Relaxed point defects in CaAl2O4 (P21/c)

Each is one defect in a periodic cell, named by the atoms that it adds and removes. Nearby atoms may have rearranged, and its site needn't be the most stable one. Unless it was free, the lattice is the bulk crystal's, which may come from another functional.

Be in place of one Al atom (Al31BeCa16O64, charge +1), loosely relaxed in r2SCAN:
112
Lattice="7.9374 -8.6045 -0.0152 -7.9374 -8.6045 0.0152 -7.0627 0 -10.2213" pbc="T T T"
O -4.896 -4.898 -9.891
O -4.902 -13.511 -9.834
O -13.284 -8.012 -9.751
O -5.367 -8.006 -9.795
O -5.956 -10.764 -9.501
O -11.19 -9.997 -9.541
O -3.24 -9.975 -9.495
O -5.977 -2.185 -9.436
Al -9.574 -9.454 -9.117
Al -1.618 -9.416 -9.11
Al -12.779 -9.532 -8.979
Al -4.856 -9.505 -9.007
Ca -7.149 -15.392 -8.861
Al -8.954 -12.388 -8.857
Ca -7.186 -6.801 -8.927
Al -8.952 -3.761 -8.871
Al -5.797 -12.374 -8.845
Ca -11.396 -6.464 -8.811
Al -5.781 -3.823 -8.834
Ca -3.495 -6.474 -8.75
O -7.371 -13.079 -8.511
O -7.393 -4.471 -8.512
O -9.51 -7.952 -8.178
O -1.531 -7.924 -8.181
O -9.011 -10.783 -8.106
O -1.072 -10.769 -8.114
O -2.109 -4.807 -7.97
O -2.12 -13.377 -7.938
O -4.579 -9.157 -7.302
O -4.567 -0.624 -7.279
O -5.148 -12.165 -7.204
O -5.533 -6.494 -7.226
O -5.106 -3.666 -7.198
O -5.187 -15.06 -7.105
O 0.805 -8.583 -6.866
O -7.223 -8.693 -6.794
Ca -3.121 -10.786 -6.74
Ca -3.109 -2.292 -6.654
Ca 0.725 -10.959 -6.519
Al -8.872 -8.163 -6.539
Al -0.854 -8.085 -6.549
Al -5.624 -8.071 -6.419
Al 2.427 -8.058 -6.403
Al -1.62 -13.698 -6.31
Ca -7.356 -11.034 -6.318
Al -1.806 -5.213 -6.282
Al -5.123 -13.578 -6.192
Al -5.008 -5.141 -6.23
O -0.708 -6.494 -5.859
O -8.861 -6.572 -5.801
O -3.404 -5.675 -5.752
O -1.704 -9.26 -5.554
O -3.362 -13.581 -5.51
O -0.914 -12.343 -5.475
O -9.66 -9.317 -5.493
O -1.225 -3.732 -5.492
O -3.478 -12.235 -4.795
O -5.939 -13.451 -4.674
O -5.436 -7.924 -4.677
O 2.604 -7.908 -4.668
O -5.854 -4.898 -4.699
O -3.702 -3.014 -4.546
O -6.041 -10.794 -4.371
O 1.597 -10.679 -4.38
Al -1.803 -12.171 -3.978
Al -2.108 -3.465 -3.984
Al -5.287 -3.396 -3.937
Be -5.521 -12.154 -3.845
Al -9.445 -9.133 -3.76
Al -1.513 -9.094 -3.817
Ca -7.563 -6.331 -3.822
Ca 0.251 -6.151 -3.782
Al -6.122 -9.205 -3.672
Al 1.749 -9.083 -3.682
Ca -3.963 -6.324 -3.588
Ca -4.002 -14.81 -3.431
O -7.785 -8.678 -3.375
O 0.099 -8.547 -3.383
O -1.791 -10.696 -3.084
O -1.831 -13.61 -3.008
O -1.991 -4.945 -3.031
O -1.679 -2.098 -2.965
O -2.461 -16.536 -2.931
O -2.513 -7.971 -2.943
O -4.948 -12.458 -2.403
O -4.954 -3.776 -2.248
O -6.008 -6.407 -2.07
O 1.929 -6.416 -2.11
O -5.506 -9.278 -2.009
O 2.406 -9.258 -2.04
O 0.303 -4.119 -1.713
O 0.33 -12.674 -1.643
Ca -3.66 -10.789 -1.458
Ca 4.331 -10.707 -1.451
Al -1.304 -4.771 -1.408
Al 1.893 -4.786 -1.401
Al -1.234 -13.405 -1.35
Al 1.9 -13.398 -1.345
Ca 0.092 -10.374 -1.322
Ca 0.07 -1.803 -1.328
Al -2.239 -7.665 -1.232
Al 5.719 -7.651 -1.225
Al -5.446 -7.769 -1.103
Al 2.489 -7.754 -1.122
O -1.14 -6.389 -0.758
O -1.099 -15.016 -0.688
O -3.835 -7.217 -0.687
O 4.106 -7.2 -0.706
O -2.154 -12.28 -0.369
O -1.707 -9.163 -0.439
O 6.216 -9.165 -0.446
O -2.161 -3.65 -0.365

Be in place of one Al atom (Al31BeCa16O64, atomic moments summing to 0.9 μB), loosely relaxed in r2SCAN:
112
Lattice="7.9374 -8.6045 -0.0152 -7.9374 -8.6045 0.0152 -7.0627 0 -10.2213" pbc="T T T"
O -4.884 -4.896 -9.888
O -4.907 -13.538 -9.845
O -13.3 -8.009 -9.764
O -5.38 -8.016 -9.8
O -3.24 -9.964 -9.558
O -5.935 -10.792 -9.501
O -11.175 -9.972 -9.52
O -5.948 -2.176 -9.462
Al -9.552 -9.448 -9.093
Al -1.628 -9.427 -9.116
Al -12.775 -9.516 -8.981
Al -4.844 -9.517 -9.02
Ca -7.153 -15.366 -8.86
Al -8.941 -12.38 -8.851
Ca -7.196 -6.775 -8.912
Al -8.958 -3.782 -8.879
Al -5.766 -12.399 -8.829
Al -5.765 -3.805 -8.841
Ca -11.423 -6.493 -8.747
Ca -3.501 -6.484 -8.75
O -7.36 -13.053 -8.492
O -7.375 -4.447 -8.53
O -9.461 -7.952 -8.154
O -1.559 -7.94 -8.172
O -9.014 -10.787 -8.083
O -1.1 -10.787 -8.123
O -2.088 -13.436 -7.972
O -2.088 -4.831 -7.987
O -4.543 -9.165 -7.319
O -4.557 -0.577 -7.288
O -5.365 -15.068 -7.176
O -5.077 -12.216 -7.209
O -5.52 -6.509 -7.224
O -5.092 -3.66 -7.202
O 0.764 -8.652 -6.869
O -7.181 -8.767 -6.767
Ca -3.123 -10.84 -6.693
Ca -3.106 -2.243 -6.637
Ca 0.607 -11.012 -6.459
Al -8.803 -8.155 -6.518
Al -0.876 -8.105 -6.545
Al -5.598 -8.095 -6.421
Al 2.366 -8.055 -6.427
Al -1.73 -13.788 -6.292
Ca -7.286 -11.12 -6.307
Al -1.803 -5.213 -6.291
Al -5.01 -13.647 -6.181
Al -5.012 -5.138 -6.242
O -0.72 -6.508 -5.865
O -8.674 -6.536 -5.849
O -3.405 -5.652 -5.752
O -3.357 -14.019 -5.609
O -1.148 -12.317 -5.506
O -9.674 -9.26 -5.481
O -1.705 -9.268 -5.525
O -1.224 -3.734 -5.498
O -5.894 -13.427 -4.697
O -5.383 -7.926 -4.684
O 2.526 -7.894 -4.69
O -5.859 -4.869 -4.714
O -3.727 -11.896 -4.631
O -3.689 -2.979 -4.524
O 1.586 -10.677 -4.379
O -6.071 -10.769 -4.347
Al -2.047 -12.14 -4
Al -2.09 -3.455 -3.986
Be -5.285 -12.106 -3.928
Al -5.281 -3.379 -3.938
Al -9.426 -9.108 -3.755
Al -1.52 -9.104 -3.787
Ca -7.584 -6.252 -3.802
Ca 0.338 -6.128 -3.833
Al -6.121 -9.171 -3.674
Al 1.727 -9.08 -3.678
Ca -3.949 -6.325 -3.595
Ca -3.999 -14.828 -3.487
O -7.777 -8.615 -3.384
O 0.085 -8.547 -3.343
O -1.926 -13.576 -3.011
O -1.774 -10.701 -3.043
O -1.987 -4.934 -3.033
O -1.638 -2.086 -2.978
O -2.468 -16.547 -2.911
O -2.535 -7.985 -2.915
O -4.911 -12.446 -2.369
O -4.958 -3.763 -2.248
O 2.422 -9.252 -2.055
O -5.97 -6.404 -2.09
O 1.938 -6.411 -2.107
O -5.503 -9.258 -2.009
O 0.328 -12.717 -1.69
O 0.314 -4.118 -1.697
Ca 4.35 -10.695 -1.48
Al -1.263 -13.385 -1.381
Al 1.905 -13.401 -1.352
Ca -3.665 -10.77 -1.443
Al -1.291 -4.77 -1.411
Al 1.916 -4.774 -1.408
Ca 0.068 -10.412 -1.327
Ca 0.108 -1.803 -1.343
Al -2.236 -7.664 -1.209
Al 5.715 -7.647 -1.21
Al -5.433 -7.756 -1.097
Al 2.489 -7.754 -1.123
O -1.115 -14.992 -0.704
O 4.104 -7.215 -0.679
O -1.14 -6.384 -0.749
O -3.827 -7.223 -0.64
O -2.121 -12.243 -0.363
O -1.692 -9.158 -0.419
O 6.241 -9.158 -0.436
O -2.159 -3.647 -0.378

Be in place of one Al atom (Al63BeCa32O128, charge -1), relaxed in r2SCAN:
224
Lattice="-7.0627 8.6045 -10.2213 -7.0627 -8.6045 -10.2213 -15.8748 0 0.0304" pbc="T T T"
Al -24.559 -0.839 -19.307
Al -16.626 -0.846 -19.313
Al -27.764 -0.934 -19.224
Al -19.826 -0.924 -19.245
O -24.48 0.645 -18.356
O -16.553 0.641 -18.363
O -27.467 -0.571 -17.524
O -19.514 -0.559 -17.549
O -20.483 2.107 -17.438
O -12.539 2.095 -17.445
O -22.16 -0.127 -17.063
O -14.237 -0.127 -17.076
Ca -26.047 -2.239 -16.814
Ca -18.117 -2.238 -16.822
Al -23.777 0.477 -16.738
Al -20.576 0.512 -16.666
Al -15.851 0.479 -16.74
Al -12.649 0.505 -16.662
Ca -22.385 -2.467 -16.627
Ca -14.446 -2.45 -16.603
O -23.622 2.08 -16.058
O -15.695 2.081 -16.062
O -18.379 2.953 -15.957
O -26.321 2.934 -15.878
O -16.222 -3.755 -15.731
O -24.162 -3.747 -15.708
O -24.58 -0.691 -15.711
O -16.67 -0.678 -15.71
O -20.346 0.657 -14.936
O -12.456 0.682 -14.933
O -20.825 3.737 -14.911
O -12.916 3.746 -14.928
O -18.659 -2.947 -14.687
O -10.725 -2.949 -14.713
O -21.341 -2.09 -14.576
O -13.403 -2.053 -14.547
Al -25 -3.465 -14.178
Al -17.056 -3.473 -14.2
Al -25.014 5.135 -14.171
Al -17.077 5.147 -14.209
Al -20.257 -3.382 -14.133
Al -12.323 -3.355 -14.132
Al -20.269 5.232 -14.129
Al -12.341 5.212 -14.118
Al -24.366 -0.524 -13.979
Al -16.463 -0.523 -13.974
Ca -14.641 2.422 -13.968
Ca -22.63 2.459 -13.981
Al -21.173 -0.489 -13.9
Al -13.23 -0.445 -13.831
Ca -18.929 2.229 -13.822
Ca -11.052 2.179 -13.701
O -22.782 0.125 -13.592
O -14.883 0.108 -13.573
O -17.019 3.666 -13.254
O -24.92 -4.954 -13.233
O -16.976 -4.953 -13.244
O -24.481 -2.108 -13.193
O -16.555 -2.114 -13.196
O -24.922 3.658 -13.217
O -17.532 0.552 -13.096
O -9.531 0.561 -13.141
O -19.96 -3.743 -12.434
O -12.013 -3.731 -12.438
O -12.037 4.819 -12.427
O -19.973 4.868 -12.429
O -20.919 -6.41 -12.319
O -12.989 -6.394 -12.332
O -20.489 -0.651 -12.273
O -13.011 2.115 -12.305
O -20.931 2.198 -12.317
O -12.546 -0.601 -12.225
O -14.677 4.403 -11.959
O -22.605 -4.181 -11.936
O -14.67 -4.144 -11.939
O -22.617 4.431 -11.91
Ca -18.538 -2.082 -11.7
Ca -10.656 -1.984 -11.719
Ca -18.554 6.534 -11.71
Ca -10.635 6.503 -11.713
Al -16.28 -4.767 -11.621
Al -13.086 -4.796 -11.556
Al -8.351 -4.779 -11.64
Ca -14.791 -1.737 -11.55
Al -13.097 3.702 -11.564
Al -16.303 3.825 -11.643
Al -8.358 3.815 -11.626
Al -21.017 -4.816 -11.545
Ca -22.828 -1.848 -11.502
Al -21.027 3.792 -11.538
Ca -14.875 6.736 -11.532
Ca -22.815 6.768 -11.514
Be -12.46 0.841 -11.364
Al -17.232 0.921 -11.398
Al -9.313 0.927 -11.428
Al -20.428 0.833 -11.322
O -16.116 -6.383 -10.959
O -8.191 -6.387 -10.966
O -10.928 1.338 -10.971
O -16.155 2.22 -10.975
O -8.207 2.207 -10.962
O -18.811 -7.255 -10.831
O -10.877 -7.246 -10.847
O -18.827 1.353 -10.833
O -17.151 -3.666 -10.576
O -9.153 -3.622 -10.604
O -16.662 -0.561 -10.606
O -8.72 -0.558 -10.636
O -17.107 4.976 -10.594
O -9.189 4.963 -10.596
O -16.657 8.041 -10.614
O -8.725 8.043 -10.619
O -13.225 0.596 -9.887
O -21.257 -8.05 -9.796
O -13.315 -8.033 -9.804
O -20.797 -4.975 -9.813
O -12.877 -4.96 -9.822
O -21.266 0.55 -9.794
O -20.806 3.635 -9.807
O -12.91 3.64 -9.821
O -19.106 -1.357 -9.571
O -11.168 7.247 -9.589
O -19.104 7.251 -9.573
O -13.832 -2.19 -9.484
O -11.12 -1.425 -9.532
O -13.864 6.402 -9.456
O -21.787 -2.233 -9.44
O -21.793 6.386 -9.449
Al -12.725 -0.886 -9.092
Al -9.525 -0.86 -9.097
Al -17.501 -0.841 -9.078
Al -20.703 -0.939 -9.005
Ca -14.967 1.842 -9.016
Ca -7.165 -6.778 -8.901
Ca -15.093 -6.747 -8.897
Al -8.94 -3.794 -8.875
Ca -7.184 1.825 -8.909
Ca -11.447 2.031 -8.873
Al -16.898 4.808 -8.86
Al -8.973 4.802 -8.864
Al -21.62 -3.838 -8.763
Al -16.91 -3.8 -8.849
Al -13.695 -3.79 -8.8
Al -21.641 4.78 -8.774
Al -13.703 4.795 -8.784
Ca -19.365 -6.538 -8.694
Ca -11.425 -6.52 -8.717
Ca -19.363 2.07 -8.697
O -7.359 -4.455 -8.484
O -15.308 -4.415 -8.473
O -15.314 4.175 -8.465
O -7.38 4.165 -8.489
O -9.455 0.637 -8.164
O -17.012 -2.205 -8.076
O -9 -2.205 -8.087
O -17.445 0.64 -8.126
O -16.995 6.405 -8.089
O -9.061 6.398 -8.09
O -17.958 -4.878 -7.95
O -10.007 -4.865 -7.99
O -10.039 3.719 -8
O -17.974 3.753 -7.97
O -12.464 -0.555 -7.362
O -20.404 -0.568 -7.306
O -13.003 -3.651 -7.172
O -5.046 -3.675 -7.172
O -13.414 2.105 -7.229
O -5.491 2.102 -7.227
O -13.002 4.959 -7.163
O -5.072 4.95 -7.182
O -15.11 -0.137 -6.825
O -7.17 -0.142 -6.825
Ca -18.992 -2.233 -6.564
Ca -11.062 -2.219 -6.641
Al -16.72 0.485 -6.518
Al -13.516 0.508 -6.464
Al -8.788 0.474 -6.53
Ca -15.323 -2.462 -6.409
Ca -7.362 -2.485 -6.4
Al -5.586 0.509 -6.45
Al -9.713 -5.231 -6.289
Al -17.66 3.37 -6.276
Al -9.731 3.359 -6.303
Al -17.674 -5.244 -6.247
Al -4.976 -5.158 -6.205
Al -12.923 -5.133 -6.221
Al -12.915 3.459 -6.23
Al -4.993 3.467 -6.229
O -8.63 2.08 -5.857
O -16.579 2.082 -5.822
O -19.262 2.952 -5.711
O -11.318 2.964 -5.703
O -17.11 -3.746 -5.477
O -9.168 -3.736 -5.507
O -17.544 -0.666 -5.474
O -9.618 -0.666 -5.491
O -13.303 0.658 -4.724
O -5.367 0.666 -4.717
O -13.761 3.737 -4.699
O -5.832 3.762 -4.703
O -11.616 -2.936 -4.482
O -3.682 -2.942 -4.456
O -14.307 -2.091 -4.338
O -6.36 -2.092 -4.331
Al -9.398 -0.507 -3.76
Ca -15.543 2.467 -3.776
Ca -7.612 2.474 -3.792
Al -17.334 -0.512 -3.742
Al -14.131 -0.479 -3.681
Al -6.194 -0.479 -3.68
Ca -11.87 2.228 -3.598
Ca -3.929 2.241 -3.604
O -7.81 0.134 -3.368
O -15.746 0.127 -3.345
O -17.441 -2.103 -2.958
O -9.501 -2.101 -2.986
O -10.453 0.567 -2.871
O -2.515 0.569 -2.888
O -13.428 -0.647 -2.059
O -5.498 -0.642 -2.057
Al -10.146 0.934 -1.174
Al -2.217 0.929 -1.188
Al -13.353 0.833 -1.101
Al -5.421 0.848 -1.113
